Relaxed structures: Fm-3m SrF2(111) on C2/m MnPS3(001)

7 cells of SrF2(111) on 3 of MnPS3(001), with [12-3] along [010]; the film is strained by −3.4% and −3.4% in the plane and +3.2% along its normal. The learned potential PET-MAD placed the film on the substrate, for up to three pairs of terminations. DFT then relaxed up to 6 Å on each side of the interface, with the rest of the substrate held and the rest of the film rigid, and the same atoms of each slab alone.

The interface (84 F, 18 Mn, 18 P, 54 S and 42 Sr atoms), relaxed in r2SCAN+rVV10:
216
Lattice="0 10.4383 0 -9.0411 5.2192 0 0 0 51.2" pbc="T T F"
S -2.995 3.523 6.563
S -5.934 5.219 6.571
S -9.023 6.915 6.563
S -2.995 6.915 6.563
S -6.009 8.742 6.563
S -8.947 10.438 6.571
S -2.92 10.438 6.571
S -6.009 12.134 6.563
S -9.023 13.962 6.563
P -3.972 5.219 7.083
P -6.986 10.438 7.083
P -0.959 10.438 7.083
Mn -0.961 3.475 8.18
Mn -6.989 6.963 8.18
Mn -0.961 6.963 8.18
Mn -3.975 8.694 8.18
Mn -3.975 12.182 8.18
Mn -6.989 13.913 8.18
P -3.978 5.219 9.278
P -6.992 10.438 9.278
P -0.964 10.438 9.278
S -1.941 1.696 9.797
S -4.955 3.523 9.797
S -8.044 5.219 9.789
S -2.017 5.219 9.789
S -4.955 6.915 9.797
S -7.968 8.742 9.797
S -1.941 8.742 9.797
S -5.03 10.438 9.789
S -7.968 12.134 9.797
S -1.008 3.523 13.06
S -3.946 5.219 13.068
S -7.035 6.915 13.06
S -1.008 6.915 13.06
S -4.022 8.742 13.06
S -6.96 10.438 13.068
S -0.932 10.438 13.068
S -4.022 12.134 13.06
S -7.035 13.962 13.06
P -8.012 5.219 13.58
P -1.985 5.219 13.58
P -4.998 10.438 13.58
Mn -1.988 1.744 14.677
Mn -5.001 3.475 14.677
Mn -5.001 6.963 14.677
Mn -8.015 8.694 14.677
Mn -1.988 8.694 14.677
Mn -8.015 12.182 14.677
P -8.018 5.219 15.774
P -1.99 5.219 15.774
P -5.004 10.438 15.774
S -2.967 3.523 16.294
S -6.057 5.219 16.286
S -0.029 5.219 16.286
S -8.995 6.915 16.294
S -2.967 6.915 16.294
S -5.981 8.742 16.294
S -3.043 10.438 16.286
S -5.981 12.134 16.294
S -8.995 13.962 16.294
S -2.04 1.701 19.546
S -8.059 8.741 19.55
S -2.032 8.736 19.546
S -5.048 3.519 19.568
S -7.985 5.217 19.564
S -1.963 5.223 19.566
S -5.042 6.918 19.558
S -4.984 10.437 19.563
S -8.056 12.139 19.559
P -6.023 5.223 20.088
P -9.037 10.438 20.076
P -3.014 10.436 20.065
Mn -0.005 1.746 21.162
Mn -3.017 3.476 21.178
Mn -3.01 6.964 21.179
Mn -6.027 8.694 21.176
Mn 0.001 8.694 21.173
Mn -6.031 12.179 21.187
P -6.032 5.229 22.291
P -9.04 10.434 22.275
P -3.011 10.433 22.259
S -0.997 3.518 22.775
S -4.067 5.226 22.809
S -7.023 6.935 22.782
S -0.971 6.915 22.799
S -3.978 8.73 22.79
S -7.079 10.428 22.804
S -1.046 10.441 22.755
S -3.993 12.124 22.798
S -7.011 13.97 22.817
F -3.701 2.92 25.681
F -6.287 5.863 25.658
F -2.429 6.641 25.68
F -8.865 8.885 25.684
F -5.008 9.63 25.673
F -7.598 12.592 25.665
F -1.143 10.363 25.753
Sr -6.722 8.126 26.548
Sr -5.437 11.861 26.55
Sr -1.556 2.173 26.577
Sr -4.138 5.144 26.555
Sr -0.271 5.897 26.57
Sr -2.864 8.868 26.581
Sr -8.017 14.829 26.568
F -5.866 3.652 27.463
F -1.988 4.406 27.471
F -8.436 6.638 27.459
F -4.585 7.376 27.465
F -0.702 8.123 27.473
F -7.154 10.365 27.461
F -3.292 11.118 27.467
F -1.559 2.165 29.076
F -4.145 5.146 29.075
F -0.27 5.892 29.078
F -6.728 8.13 29.071
F -2.858 8.873 29.08
F -5.439 11.859 29.072
F -8.02 14.839 29.075
Sr -5.867 3.655 29.983
Sr -1.993 4.402 29.987
Sr -8.448 6.639 29.982
Sr -4.579 7.381 29.986
Sr -0.701 8.129 29.988
Sr -7.158 10.366 29.98
Sr -3.287 11.113 29.983
F -3.715 2.91 30.873
F -6.298 5.892 30.873
F -2.424 6.638 30.873
F -8.882 8.875 30.873
F -5.007 9.62 30.873
F -1.132 10.366 30.873
F -7.59 12.603 30.873
F -5.868 3.655 32.521
F -1.993 4.401 32.521
F -8.451 6.638 32.521
F -4.576 7.383 32.521
F -0.701 8.129 32.521
F -7.159 10.366 32.521
F -3.284 11.111 32.521
Sr -3.716 2.91 33.418
Sr -6.299 5.892 33.418
Sr -2.424 6.638 33.418
Sr -8.882 8.875 33.418
Sr -5.007 9.62 33.418
Sr -1.132 10.366 33.418
Sr -7.59 12.603 33.418
F -1.562 2.164 34.315
F -4.146 5.147 34.315
F -0.271 5.892 34.315
F -6.729 8.129 34.315
F -2.854 8.875 34.315
F -5.437 11.857 34.315
F -8.02 14.84 34.315
F -3.715 2.91 35.962
F -6.298 5.892 35.962
F -2.423 6.638 35.962
F -8.881 8.875 35.962
F -5.006 9.62 35.962
F -1.132 10.366 35.962
F -7.59 12.603 35.962
Sr -1.563 2.164 36.859
Sr -4.146 5.147 36.859
Sr -0.271 5.892 36.859
Sr -6.729 8.129 36.859
Sr -2.854 8.875 36.859
Sr -5.438 11.857 36.859
Sr -8.021 14.839 36.859
F -5.868 3.656 37.756
F -1.993 4.401 37.756
F -8.451 6.638 37.756
F -4.576 7.384 37.756
F -0.702 8.129 37.756
F -7.159 10.366 37.756
F -3.285 11.112 37.756
F -1.562 2.164 39.404
F -4.145 5.147 39.404
F -0.271 5.892 39.404
F -6.729 8.129 39.404
F -2.854 8.875 39.404
F -5.437 11.857 39.404
F -8.02 14.839 39.404
Sr -5.864 3.656 40.303
Sr -1.989 4.401 40.303
Sr -8.447 6.638 40.303
Sr -4.572 7.384 40.303
Sr -0.698 8.129 40.303
Sr -7.156 10.366 40.303
Sr -3.281 11.112 40.303
F -3.717 2.911 41.205
F -6.3 5.894 41.205
F -2.425 6.639 41.205
F -8.883 8.876 41.205
F -5.008 9.622 41.205
F -1.134 10.367 41.205
F -7.592 12.604 41.205
F -5.869 3.654 42.821
F -1.994 4.399 42.821
F -8.452 6.636 42.821
F -4.577 7.382 42.821
F -0.703 8.127 42.821
F -7.16 10.364 42.821
F -3.286 11.11 42.821
Sr -3.716 2.906 43.73
Sr -6.299 5.889 43.73
Sr -2.424 6.635 43.73
Sr -8.882 8.871 43.73
Sr -5.007 9.617 43.73
Sr -1.132 10.362 43.73
Sr -7.59 12.599 43.73
F -1.565 2.165 44.626
F -4.148 5.147 44.626
F -0.273 5.893 44.626
F -6.731 8.13 44.626
F -2.856 8.875 44.626
F -5.44 11.858 44.626
F -8.023 14.84 44.626

The strained slab of Fm-3m SrF2(111) alone (84 F and 42 Sr atoms), relaxed in r2SCAN+rVV10:
126
Lattice="0 10.4383 0 -9.0411 5.2192 0 0 0 32" pbc="T T F"
F -3.713 2.911 6.515
F -6.296 5.892 6.514
F -2.421 6.636 6.513
F -8.88 8.874 6.512
F -5.005 9.62 6.512
F -1.129 10.365 6.513
F -7.588 12.601 6.514
Sr -1.562 2.165 7.413
Sr -4.145 5.148 7.414
Sr -0.27 5.892 7.411
Sr -6.728 8.129 7.411
Sr -2.854 8.875 7.41
Sr -5.437 11.857 7.412
Sr -8.02 14.84 7.412
F -5.867 3.656 8.322
F -1.992 4.401 8.323
F -8.45 6.638 8.32
F -4.575 7.385 8.319
F -0.701 8.129 8.319
F -7.158 10.366 8.32
F -3.284 11.111 8.319
F -1.562 2.164 9.934
F -4.146 5.149 9.935
F -0.27 5.893 9.934
F -6.729 8.128 9.934
F -2.854 8.874 9.933
F -5.437 11.857 9.934
F -8.021 14.84 9.934
Sr -5.869 3.656 10.835
Sr -1.994 4.402 10.835
Sr -8.452 6.639 10.835
Sr -4.578 7.384 10.835
Sr -0.703 8.13 10.835
Sr -7.161 10.367 10.835
Sr -3.285 11.111 10.835
F -3.717 2.911 11.736
F -6.3 5.893 11.736
F -2.425 6.639 11.736
F -8.883 8.876 11.736
F -5.008 9.621 11.736
F -1.133 10.367 11.736
F -7.591 12.604 11.736
F -5.869 3.656 13.384
F -1.994 4.402 13.384
F -8.452 6.639 13.384
F -4.577 7.384 13.384
F -0.703 8.13 13.384
F -7.161 10.367 13.384
F -3.286 11.112 13.384
Sr -3.717 2.911 14.28
Sr -6.3 5.893 14.28
Sr -2.425 6.639 14.28
Sr -8.883 8.876 14.28
Sr -5.009 9.621 14.28
Sr -1.134 10.367 14.28
Sr -7.592 12.604 14.28
F -1.564 2.166 15.177
F -4.147 5.148 15.177
F -0.272 5.893 15.177
F -6.73 8.13 15.177
F -2.856 8.876 15.177
F -5.439 11.858 15.177
F -8.022 14.841 15.177
F -3.716 2.911 16.825
F -6.3 5.893 16.825
F -2.425 6.639 16.825
F -8.883 8.876 16.825
F -5.008 9.621 16.825
F -1.133 10.367 16.825
F -7.591 12.604 16.825
Sr -1.564 2.165 17.721
Sr -4.147 5.148 17.721
Sr -0.273 5.893 17.721
Sr -6.731 8.13 17.721
Sr -2.856 8.876 17.721
Sr -5.439 11.858 17.721
Sr -8.022 14.84 17.721
F -5.869 3.657 18.618
F -1.994 4.402 18.618
F -8.453 6.639 18.618
F -4.578 7.385 18.618
F -0.703 8.13 18.618
F -7.161 10.367 18.618
F -3.286 11.113 18.618
F -1.564 2.165 20.266
F -4.147 5.148 20.266
F -0.272 5.893 20.266
F -6.73 8.13 20.266
F -2.855 8.876 20.266
F -5.439 11.858 20.266
F -8.022 14.84 20.266
Sr -5.865 3.657 21.166
Sr -1.991 4.402 21.166
Sr -8.449 6.639 21.166
Sr -4.574 7.385 21.166
Sr -0.699 8.13 21.166
Sr -7.157 10.367 21.166
Sr -3.282 11.113 21.166
F -3.718 2.912 22.067
F -6.301 5.895 22.067
F -2.427 6.64 22.067
F -8.885 8.877 22.067
F -5.01 9.623 22.067
F -1.135 10.368 22.067
F -7.593 12.605 22.067
F -5.87 3.655 23.683
F -1.996 4.4 23.683
F -8.454 6.637 23.683
F -4.579 7.383 23.683
F -0.704 8.128 23.683
F -7.162 10.365 23.683
F -3.287 11.111 23.683
Sr -3.717 2.908 24.593
Sr -6.3 5.89 24.593
Sr -2.425 6.635 24.593
Sr -8.883 8.872 24.593
Sr -5.009 9.618 24.593
Sr -1.134 10.363 24.593
Sr -7.592 12.6 24.593
F -1.566 2.166 25.488
F -4.149 5.148 25.488
F -0.275 5.894 25.488
F -6.733 8.131 25.488
F -2.858 8.876 25.488
F -5.441 11.859 25.488
F -8.024 14.841 25.488
